Relaxed structures: amorphous Si73Ba17Ge10 oxide

A learned potential made each cell by melting and quenching, and DFT then relaxed it at 0 K.

A cell of the glass, with its volume free (Ba6Ge4O66Si26), relaxed in r2SCAN+rVV10:
102
Lattice="11.6125 0 0 0 11.6125 0 0 0 11.6125" pbc="T T T"
Si 5.473 5.123 0.03
Si 1.879 2.633 0.087
O 8.25 0.431 0.416
O 1.295 1.173 0.397
O 8.144 2.828 0.586
O 0.36 10.359 0.582
O 5.793 1.513 0.745
Ge 9.633 1.671 0.721
O 6.444 6.22 0.715
O 1.829 6.382 0.75
Si 1.731 11.229 0.769
O 6.796 9.789 0.886
O 9.483 9.6 1.138
Si 4.565 2.507 1.211
O 1.63 3.756 1.199
O 5.062 4.07 1.193
O 10.576 2.96 1.596
O 8.864 5.391 1.634
Si 10.726 10.512 1.587
O 10.417 0.474 1.844
Si 1.482 5.239 1.84
Si 8.053 9.36 1.826
Si 7.547 6.27 1.886
O 7.932 7.794 2.197
O 2.36 11.183 2.225
Ge 10.142 4.451 2.337
O 11.577 5.44 2.348
O 4.191 2.061 2.678
Ba 4.901 11.137 2.967
O 2.53 5.333 3.063
O 11.23 10.073 3.063
O 6.788 5.644 3.196
O 7.935 10.189 3.233
Ba 0.869 0.801 3.975
Ba 6.644 2.979 3.975
O 9.684 4.071 4.025
O 5.51 7.779 4.201
O 0.385 7.885 4.285
Si 5.957 6.255 4.438
Si 11.293 9.326 4.49
Si 3.008 5.27 4.601
O 4.644 5.312 4.652
Si 8.362 10.004 4.811
O 6.289 0.574 4.866
O 9.715 9.097 4.946
O 11.502 5.534 5.227
O 2.576 3.894 5.31
O 4.456 9.89 5.261
Si 10.601 4.22 5.37
O 2.335 6.522 5.401
O 0.105 3.018 5.48
Si 0.698 6.876 5.538
Si 5.593 8.833 5.485
O 0.471 10.277 5.505
O 7.162 9.228 5.564
O 8.653 11.357 5.64
O 6.99 6.094 5.683
Si 7.389 0.812 6.032
O 7.881 2.317 5.97
O 2.055 1.516 6.34
Si 1.581 3.023 6.258
O 9.762 4.311 6.729
Ba 2.6 9.08 6.79
O 0.456 7.6 6.917
O 5.363 7.922 6.869
Ge 6.73 6.841 7.26
O 6.889 0.342 7.553
O 1.496 3.743 7.726
Ba 10.445 9.512 7.816
O 8.066 7.692 7.991
O 10.334 2.12 8.166
Si 9.814 3.643 8.205
O 6.347 5.504 8.301
Ba 2.459 0.907 8.812
O 8.337 3.715 8.844
O 3.479 10.175 8.835
O 0.062 0.008 8.972
O 9.028 0.037 9.071
Si 7.407 0.257 9.076
O 10.951 4.471 9.072
Si 0.937 4.289 9.159
Si 10.412 0.926 9.295
Si 7.357 4.85 9.423
O 1.712 5.637 9.583
Si 8.47 7.56 9.642
O 9.83 8.282 9.84
O 6.7 10.629 9.848
O 6.977 1.552 9.974
O 8.357 5.975 10
O 1.365 3.11 10.228
O 2.562 8.152 10.269
Si 3.416 9.554 10.295
O 6.315 4.293 10.532
O 7.187 8.16 10.457
O 10.398 1.658 10.743
Ge 2.595 6.508 10.809
O 4.205 5.845 10.943
Si 6.413 9.471 10.924
O 4.826 9.202 11.007
O 2.729 10.725 11.205
Si 7.22 1.615 11.589
O 3.49 2.404 11.575

A cell of the glass, with its volume free (Ba6Ge3O64Si26), relaxed in r2SCAN+rVV10:
99
Lattice="11.4122 0 0 0 11.4122 0 0 0 11.4122" pbc="T T T"
Ge 3.727 1.203 0.029
Ba 7.713 8.796 0.045
Si 4.133 10.159 0.109
O 0.802 2.068 0.232
O 8.326 5.087 0.221
O 0.103 4.785 0.32
O 0.919 7.682 0.268
O 3.156 6.416 0.359
Si 2.527 7.876 0.6
O 5.389 9.491 0.72
O 2.51 3.955 0.805
Si 0.928 3.505 0.942
O 4.866 2.151 0.961
O 3.126 11.241 1.006
Ge 0.123 6.343 1.11
Ba 0.083 10.815 1.106
Si 8.175 0.649 1.285
O 8.986 10.709 1.262
O 9.9 6.767 1.43
Si 8.712 5.653 1.671
O 6.741 0.507 2.071
O 9.008 1.827 2.102
O 2.98 8.276 2.108
Si 5.765 1.76 2.284
O 7.651 6.634 2.417
O 0.513 3.333 2.482
O 1.067 6.101 2.533
Ba 4.945 6.171 2.468
O 9.049 4.405 2.641
O 6.734 3.031 2.737
O 0.689 9.215 2.939
Si 8.369 2.982 3.052
O 4.744 1.365 3.452
Si 2.088 8.737 3.452
O 2.352 2.272 3.93
Si 1.055 3.225 3.992
O 6.097 7.86 4.024
Si 7.464 7.071 4.061
Si 1.067 6.191 4.16
O 2.147 7.376 4.427
O 2.948 9.774 4.373
Si 3.716 1.761 4.6
O 8.709 2.613 4.603
O 1.428 4.679 4.619
O 7.407 5.578 4.718
O 8.766 7.835 4.668
O 11.058 6.636 4.756
O 11.331 2.526 4.855
O 4.348 5.52 4.98
O 9.89 0.356 5.393
Si 9.935 1.991 5.473
Si 10.12 7.709 5.526
O 1.001 11.172 5.541
O 3.5 0.532 5.628
O 4.354 2.863 5.555
O 10.75 9.183 5.645
Si 2.523 10.631 5.718
Si 4.615 4.394 6.046
Si 10.948 10.73 6.056
Ba 4.601 7.933 6.191
Si 7.212 5.488 6.37
O 6.14 4.281 6.604
O 8.658 4.924 6.899
O 6.794 6.906 6.915
O 10.029 2.389 7.038
O 10.069 7.169 7.089
O 2.793 9.855 7.069
O 3.687 4.41 7.419
O 11.246 4.845 7.486
O 2.45 6.789 7.613
Si 9.839 5.656 7.693
O 10.898 10.725 7.674
Ge 11.359 3.142 7.925
Ba 4.51 1.61 8.06
O 1.433 2.174 8.104
Si 3.228 5.655 8.372
Ba 1.1 8.592 8.632
O 6.8 1.449 8.768
O 4.59 6.331 9.026
Si 10.545 11.079 9.248
O 9.337 0.705 9.279
O 9.453 5.687 9.289
O 6.883 5.087 9.455
Si 8.054 1.637 9.696
O 11.257 3.022 9.673
O 2.423 4.986 9.667
O 0.551 0.347 9.823
O 8.613 3.177 9.78
Si 1.086 1.919 9.88
Si 8.343 4.721 10.038
O 10.405 9.733 10.086
O 2.787 2.011 10.194
Si 5.635 5.81 10.187
O 4.467 11.342 10.379
O 4.742 4.583 10.928
O 2.985 9.043 10.976
Si 3.175 4.914 11.098
O 7.75 1.215 11.249
O 6.057 6.849 11.288

A cell of the glass, with its volume free (Ba6Ge4O66Si26), relaxed in r2SCAN+rVV10:
102
Lattice="11.6347 0 0 0 11.6347 0 0 0 11.6347" pbc="T T T"
Si 4.466 0.426 -0.001
O 2.85 0.789 0.063
O 8.056 5.149 0.085
Si 2.118 8.188 0.07
O 0.168 0.253 0.182
O 2.139 9.809 0.292
O 3.399 7.384 0.513
O 10.399 9.645 0.487
O 4.82 10.613 0.473
Si 7.418 3.796 0.644
Si 10.855 8.081 0.624
Ba 5.86 8.384 0.587
O 5.764 3.951 0.705
Si 10.411 11.262 0.717
O 0.774 7.787 0.93
O 5.116 1.462 1.099
O 3.347 3.368 1.585
Si 4.925 2.94 1.677
O 9.928 7.312 1.701
O 7.753 3.594 2.201
O 10.13 11.578 2.283
O 0.916 2.615 2.552
Si 2.367 3.256 2.879
Ba 3.269 10.713 2.97
O 10.029 3.086 3.089
Si 10.139 6.613 3.141
O 5.342 9.226 3.067
O 11.521 5.793 3.186
O 0.818 10.618 3.231
O 5.344 2.952 3.261
Si 8.707 3.944 3.445
O 2.21 4.744 3.485
O 8.953 5.553 3.456
Si 11.088 11.28 3.592
Si 11.404 2.593 3.739
O 8.134 9.279 3.759
O 3.029 2.227 3.991
O 10.24 7.78 4.243
Si 0.851 5.145 4.295
Ge 6.453 9.18 4.321
O 11.286 1.111 4.367
Si 4.576 2.275 4.536
O 4.999 0.735 4.837
O 0.23 3.721 4.828
Si 9.401 9.062 4.752
O 10.295 10.408 4.762
O 8.131 3.504 4.88
O 6.433 7.613 5.174
O 1.093 6.178 5.505
O 3.027 10.33 5.6
O 6.428 10.354 5.654
O 7.341 1.221 5.823
O 3.279 7.638 5.773
O 4.816 3.002 5.939
Si 6.072 0.246 5.996
O 3.23 4.927 6.049
Si 8.085 2.595 6.228
Si 2.506 6.323 6.295
O 8.915 8.631 6.271
Ge 7.519 7.545 6.518
Si 3.222 9.089 6.541
O 9.519 2.248 6.817
Ba 0.891 11.416 6.788
O 7.917 5.903 6.924
Si 4.209 4.071 7.021
O 7.295 3.395 7.406
O 5.382 5.165 7.392
O 1.854 8.98 7.54
O 4.494 9.181 7.526
O 5.6 0.393 7.553
Si 6.935 4.918 7.785
O 0.17 1.963 7.908
O 2.325 6.495 7.924
O 6.93 8.242 7.988
O 10.114 11.535 8.026
Si 10.278 1.502 8.071
O 3.546 3.546 8.357
O 11.516 7.367 8.408
Si 1.458 7.756 8.533
Si 5.536 8.77 8.68
Si 6 0.131 9.106
Ba 9.147 9.457 9.182
O 6.962 5.219 9.382
O 6.114 10.161 9.37
O 1.568 11.399 9.377
O 7.481 0.68 9.493
O 9.687 2.075 9.532
O 9.47 5.569 9.466
Ge 11.082 6.194 9.737
Ba 1.514 2.675 9.752
O 4.956 7.779 9.751
O 4.939 0.823 10.109
O 0.717 5.139 10.134
O 1.855 7.955 10.078
Ba 3.878 5.623 10.171
Si 8.111 5.993 10.302
Si 8.565 1.4 10.473
O 7.832 7.52 10.581
O 10.577 7.55 10.773
Ge 1.654 11.245 11.056
O 9.193 0.206 11.414
O 7.847 2.505 11.411

A cell of the glass, with its volume free (Ba6Ge3O64Si26), relaxed in r2SCAN+rVV10:
99
Lattice="11.5163 0 0 0 11.5163 0 0 0 11.5163" pbc="T T T"
Ba 7.735 6.662 0.092
O 11.335 8.165 0.124
O 0.561 0.888 0.336
O 6.661 3.988 0.305
O 7.002 0.617 0.362
Ge 0.144 2.553 0.392
O 4.413 0.024 0.498
Si 5.487 1.206 0.462
O 9.996 5.875 0.536
O 8.759 10.232 0.669
O 4.048 5.839 0.802
Si 3.676 10.176 0.935
O 10.023 2.888 1.008
Si 11.069 6.845 1.123
O 1.252 3.467 1.423
Si 7.948 11.324 1.452
O 0.968 6.162 1.599
O 4.729 9.118 1.613
O 5.482 2.156 1.776
Ba 11.148 10.373 1.814
Si 6.426 3.484 1.854
O 2.505 10.5 1.992
O 8.986 0.828 2.207
Si 9.283 2.424 2.353
Si 1.327 4.771 2.36
Si 4.238 5.511 2.377
O 7.858 3.209 2.539
O 10.532 7.657 2.459
O 5.589 4.644 2.57
O 6.953 10.862 2.659
O 7.914 6.765 2.75
O 2.862 4.897 2.913
O 4.603 6.895 3.147
Si 4.752 8.496 3.121
Si 9.169 7.531 3.324
O 8.781 9.132 3.572
Si 2.4 10.277 3.637
O 10.23 2.564 3.651
O 0.378 4.613 3.675
O 6.127 8.797 3.918
O 3.494 9.067 3.939
Si 7.364 9.86 3.851
O 0.963 9.798 4.017
O 3.048 0.06 4.329
Si 11.183 3.48 4.59
O 9.625 6.909 4.778
O 4.941 4.591 5.16
O 4.576 1.896 5.302
O 0.768 2.563 5.34
Ba 6.545 6.275 5.256
O 7.528 10.585 5.282
Si 3.72 0.591 5.7
O 10.255 4.181 5.693
Si 4.504 3.374 6.043
Ba 2.106 7.88 6.031
Si 9.546 7.322 6.333
O 8.218 8.279 6.429
O 4.562 10.942 6.424
O 2.948 3.598 6.502
Si 1.768 2.529 6.622
O 2.529 1.072 6.724
O 4.792 8.28 6.718
Si 7.966 9.876 6.672
O 7.882 3.829 6.826
O 10.856 8.123 6.815
Si 9.388 4.394 7.029
O 9.205 6.006 7.189
O 0.943 10.389 7.173
Si 5.113 9.704 7.33
O 9.364 10.449 7.281
O 5.416 3.167 7.384
O 1.576 5.951 7.528
Ge 10.981 9.72 7.602
O 6.715 9.986 7.689
Si 6.958 2.849 7.806
O 7.424 1.364 7.934
O 0.972 2.651 8.007
O 10.078 3.747 8.315
O 4.395 9.922 8.828
O 2.211 8.107 8.861
Si 11.152 2.723 8.964
Si 1.484 6.558 8.964
O 10.679 1.217 9.168
O 7.04 3.604 9.3
Ba 1.593 0.132 9.365
O 11.489 6.872 9.442
O 11.052 9.551 9.391
Ba 8.553 11.435 9.647
Ge 3.614 8.65 9.715
O 9.07 7.987 10
O 4.764 4.686 10.105
Si 10.638 8.085 10.119
O 2.368 5.874 10.194
O 4.607 7.312 10.259
O 0.202 3.361 10.353
Si 5.904 3.589 10.413
O 5.218 2.122 10.663
Si 3.883 5.891 10.714
O 2.997 9.552 11.118

A cell of the glass, with its volume free (Ba6Ge4O66Si26), relaxed in r2SCAN+rVV10:
102
Lattice="11.2365 0 0 0 11.2365 0 0 0 11.2365" pbc="T T T"
O 1.404 1.384 0.038
O 2.183 3.91 0.005
Si 10.219 4.679 0.043
Ba 3.925 0.429 0.161
O 4.155 8.689 0.345
Ba 6.385 5.204 0.358
Si 7.784 8.459 0.37
Ba 8.238 1.566 0.529
O 0.211 5.7 0.479
O 2.732 6.423 0.533
Si 2.662 8.067 0.516
Si 1.708 5.168 0.869
O 8.941 9.482 0.872
O 5.659 2.347 0.954
O 9.007 4.692 1.058
O 10.486 0.307 1.444
Si 0.738 0.954 1.446
O 7.05 7.569 1.447
O 2.171 8.466 1.988
Si 9.802 10.162 2.04
O 1.682 11.003 2.078
O 3.416 2.378 2.278
O 0.771 2.272 2.395
Si 5.064 2.541 2.413
O 1.891 4.696 2.409
O 4.724 10.555 2.445
O 11.009 9.25 2.59
Si 2.083 3.119 2.824
Si 1.351 9.584 2.86
O 5.292 4.042 2.95
Ba 5.406 8.156 3.249
O 8.743 10.607 3.171
O 8.659 1.988 3.441
O 5.686 1.532 3.525
Ba 8.879 4.441 3.56
O 6.785 5.918 3.669
Si 4.951 0.101 3.802
Si 8.952 0.648 4.219
Si 5.634 4.997 4.232
O 2.119 3.169 4.427
O 4.248 5.887 4.421
O 1.754 9.523 4.392
O 3.561 0.521 4.528
O 10.492 0.524 4.76
O 11.153 4.835 4.833
O 5.831 10.343 4.808
Si 1.245 4.049 5.438
O 0.397 7.24 5.426
O 8.017 0.267 5.509
O 5.924 4.156 5.605
O 9.131 6.452 5.571
O 2.996 7.78 5.714
Si 3.425 6.246 5.774
O 7.795 8.827 5.823
Si 10.692 6.061 5.891
Si 7.059 10.281 5.905
Ge 1.37 8.591 5.954
O 2.205 5.202 6.052
Ge 3.055 0.75 6.15
Si 11.121 11.223 6.158
O 1.389 0.526 6.289
O 11.181 9.616 6.289
O 0.655 3.02 6.509
O 6.587 6.641 6.453
Si 8.026 7.324 6.451
O 3.587 2.255 6.859
O 4.34 5.976 7.083
O 3.793 10.692 7.081
Ge 5.89 5.053 7.162
O 10.236 0.493 7.401
O 10.878 5.426 7.358
O 6.432 10.471 7.391
O 1.643 8.376 7.834
Ge 11.139 3.625 7.948
O 8.735 7.419 7.921
O 9.439 3.243 8.084
O 7.415 4.945 8.06
Si 5.029 10.819 8.108
Si 4.126 2.466 8.394
O 4.976 3.864 8.379
O 5.048 1.1 8.752
Si 10.665 0.508 8.977
O 0.407 1.879 8.99
Si 8.413 4.101 8.973
Ba 2.775 6.024 9.004
O 1.074 4.155 9.118
Si 0.82 8.868 9.15
O 0.43 10.414 9.22
Si 9.433 7.057 9.312
O 4.68 9.77 9.302
O 10.86 7.777 9.413
O 2.941 2.37 9.496
O 9.54 5.356 9.716
O 5.25 7.073 9.858
O 9.463 0.508 9.966
Si 1.317 2.788 10.201
O 7.706 3.459 10.202
Si 5.248 8.589 10.304
O 8.476 7.465 10.523
O 1.819 8.534 10.452
O 6.631 9.318 10.806
O 10.887 3.251 10.983

A cell of the glass, with its volume free (Ba6Ge3O64Si26), relaxed in r2SCAN+rVV10:
99
Lattice="11.568 0 0 0 11.568 0 0 0 11.568" pbc="T T T"
O 8.314 3.419 0.05
Ge 2.442 1.122 0.241
Si 4.933 2.671 0.299
O 10.984 6.548 0.28
Ba 10.732 10.843 0.262
O 1.432 2.611 0.372
Ba 3.005 6.171 0.503
O 8.761 0.846 0.692
O 5.865 1.658 1.067
Si 8.945 2.377 1.091
O 10.528 2.756 1.244
Si 7.55 6.488 1.218
O 3.936 3.613 1.255
O 6.198 9.978 1.329
O 8.823 7.493 1.363
Si 0.494 2.984 1.63
Si 10.391 7.163 1.635
O 6.196 7.281 1.583
O 2.961 0.695 1.888
O 11.151 8.572 1.975
Si 5.626 8.724 2.072
O 0.839 4.488 2.154
O 7.822 5.309 2.281
O 3.954 8.425 2.271
O 8.259 2.71 2.557
Si 4.26 3.779 2.84
O 9.916 10.698 2.841
O 0.922 2.002 2.862
O 10.601 6.153 2.879
O 5.836 3.77 2.968
Si 7.426 3.999 3.112
Ba 7.292 0.172 3.161
Si 2.42 1.483 3.211
O 3.663 5.228 3.24
Si 10.842 9.519 3.331
Si 0.233 5.254 3.477
O 3.469 2.639 3.658
O 5.735 8.922 3.752
Si 4.131 8.6 3.931
O 0.752 10.003 3.859
O 1.42 6.196 4.078
O 10.241 8.463 4.415
O 2.336 0.535 4.491
O 11.302 4.206 4.57
Si 2.954 5.904 4.555
O 3.303 9.793 4.598
O 7.669 4.165 4.679
O 3.736 7.295 4.77
Si 1.914 10.583 4.799
O 6.389 1.774 5.079
Si 6.784 3.203 5.673
O 3.036 4.994 5.852
O 10.207 2.348 5.997
Si 11.423 3.473 6.036
Si 9.793 8.466 5.962
O 5.413 3.983 6.123
O 8.302 9.066 6.077
O 1.527 10.619 6.363
O 8.682 0.077 6.498
O 1.163 2.757 6.509
O 6.166 10.473 6.49
O 9.893 7.012 6.655
O 10.725 9.54 6.723
O 7.761 3.093 6.944
Si 7.771 10.368 6.881
Ba 4.535 1.157 6.987
Si 4.135 4.516 6.997
O 11.08 4.685 7.142
Ge 9.813 1.208 7.234
Si 0.301 10.428 7.398
Si 10.928 6.215 7.622
O 0.756 7.085 7.586
O 4.5 5.838 7.823
O 11.209 0.274 7.869
O 3.603 3.346 7.925
Ge 5.731 9.763 8.14
O 5.64 8.053 8.178
O 3.05 8.023 8.353
Si 7.691 2.686 8.493
O 7.546 10.095 8.494
O 0.893 9.592 8.642
O 9.188 1.931 8.707
Si 1.492 8.07 8.677
O 6.509 1.695 8.847
Si 4.398 7.143 8.758
O 4.681 10.813 8.935
Ba 1.402 2.907 9.024
O 10.53 6.226 9.214
O 7.671 4.129 9.263
O 1.073 7.566 10.176
O 4.412 6.868 10.308
Si 0.094 6.236 10.406
O 1.056 4.988 10.454
Si 7.257 4.321 10.797
Ba 6.494 11.543 10.798
O 3.839 1.812 10.936
O 1.423 0.036 11.013
O 5.73 3.817 11.031
O 7.424 5.853 11.307
